Relaxed structures: CsKMgSe2

Hydrostatic pressure was applied to CsKMgSe2. The atoms and the lattice relaxed at each pressure.

CsKMgSe2 (P-4m2), relaxed in r2SCAN (VASP):
{"group": "P-4m2", "cell": {"a": 4.854, "c": 7.263}, "sites": [["Cs", "1d", 0, 0, 0.5], ["K", "1c", 0.5, 0.5, 0.5], ["Mg", "1a", 0, 0, 0], ["Se", "2g", 0, 0.5, 0.8197]]}

CsKMgSe2 (P-4m2), relaxed in LDA (SIESTA):
{"group": "P-4m2", "cell": {"a": 4.776, "c": 7.076}, "sites": [["Cs", "1d", 0, 0, 0.5], ["K", "1c", 0.5, 0.5, 0.5], ["Mg", "1a", 0, 0, 0], ["Se", "2g", 0, 0.5, 0.815]]}

CsKMgSe2 (P-4m2), at 1.5 GPa, relaxed in r2SCAN (VASP):
{"group": "P-4m2", "cell": {"a": 4.766, "c": 7.158}, "sites": [["Cs", "1d", 0, 0, 0.5], ["K", "1c", 0.5, 0.5, 0.5], ["Mg", "1a", 0, 0, 0], ["Se", "2g", 0, 0.5, 0.8214]]}

CsKMgSe2 (P-4m2), at 1.5 GPa, relaxed in PBEsol (GPAW):
{"group": "P-4m2", "cell": {"a": 4.749, "c": 7.038}, "sites": [["Cs", "1d", 0, 0, 0.5], ["K", "1c", 0.5, 0.5, 0.5], ["Mg", "1a", 0, 0, 0], ["Se", "2g", 0, 0.5, 0.819]]}

CsKMgSe2 (P-4m2), at 1.5 GPa, relaxed in LDA (SIESTA):
{"group": "P-4m2", "cell": {"a": 4.692, "c": 6.994}, "sites": [["Cs", "1d", 0, 0, 0.5], ["K", "1c", 0.5, 0.5, 0.5], ["Mg", "1a", 0, 0, 0], ["Se", "2g", 0, 0.5, 0.8169]]}

CsKMgSe2 (P-4m2), at 3 GPa, relaxed in r2SCAN (VASP):
{"group": "P-4m2", "cell": {"a": 4.694, "c": 7.071}, "sites": [["Cs", "1d", 0, 0, 0.5], ["K", "1c", 0.5, 0.5, 0.5], ["Mg", "1a", 0, 0, 0], ["Se", "2g", 0, 0.5, 0.8228]]}

CsKMgSe2 (P-4m2), at 3 GPa, relaxed in PBEsol (GPAW):
{"group": "P-4m2", "cell": {"a": 4.675, "c": 6.952}, "sites": [["Cs", "1d", 0, 0, 0.5], ["K", "1c", 0.5, 0.5, 0.5], ["Mg", "1a", 0, 0, 0], ["Se", "2g", 0, 0.5, 0.8204]]}

CsKMgSe2 (P-4m2), at 3 GPa, relaxed in LDA (SIESTA):
{"group": "P-4m2", "cell": {"a": 4.622, "c": 6.928}, "sites": [["Cs", "1d", 0, 0, 0.5], ["K", "1c", 0.5, 0.5, 0.5], ["Mg", "1a", 0, 0, 0], ["Se", "2g", 0, 0.5, 0.8181]]}

CsKMgSe2 (P-4m2), at 4.5 GPa, relaxed in r2SCAN (VASP):
{"group": "P-4m2", "cell": {"a": 4.634, "c": 6.997}, "sites": [["Cs", "1d", 0, 0, 0.5], ["K", "1c", 0.5, 0.5, 0.5], ["Mg", "1a", 0, 0, 0], ["Se", "2g", 0, 0.5, 0.8239]]}

CsKMgSe2 (P-4m2), at 4.5 GPa, relaxed in PBEsol (GPAW):
{"group": "P-4m2", "cell": {"a": 4.614, "c": 6.88}, "sites": [["Cs", "1d", 0, 0, 0.5], ["K", "1c", 0.5, 0.5, 0.5], ["Mg", "1a", 0, 0, 0], ["Se", "2g", 0, 0.5, 0.8216]]}

CsKMgSe2 (P-4m2), at 4.5 GPa, relaxed in LDA (SIESTA):
{"group": "P-4m2", "cell": {"a": 4.563, "c": 6.873}, "sites": [["Cs", "1d", 0, 0, 0.5], ["K", "1c", 0.5, 0.5, 0.5], ["Mg", "1a", 0, 0, 0], ["Se", "2g", 0, 0.5, 0.8191]]}
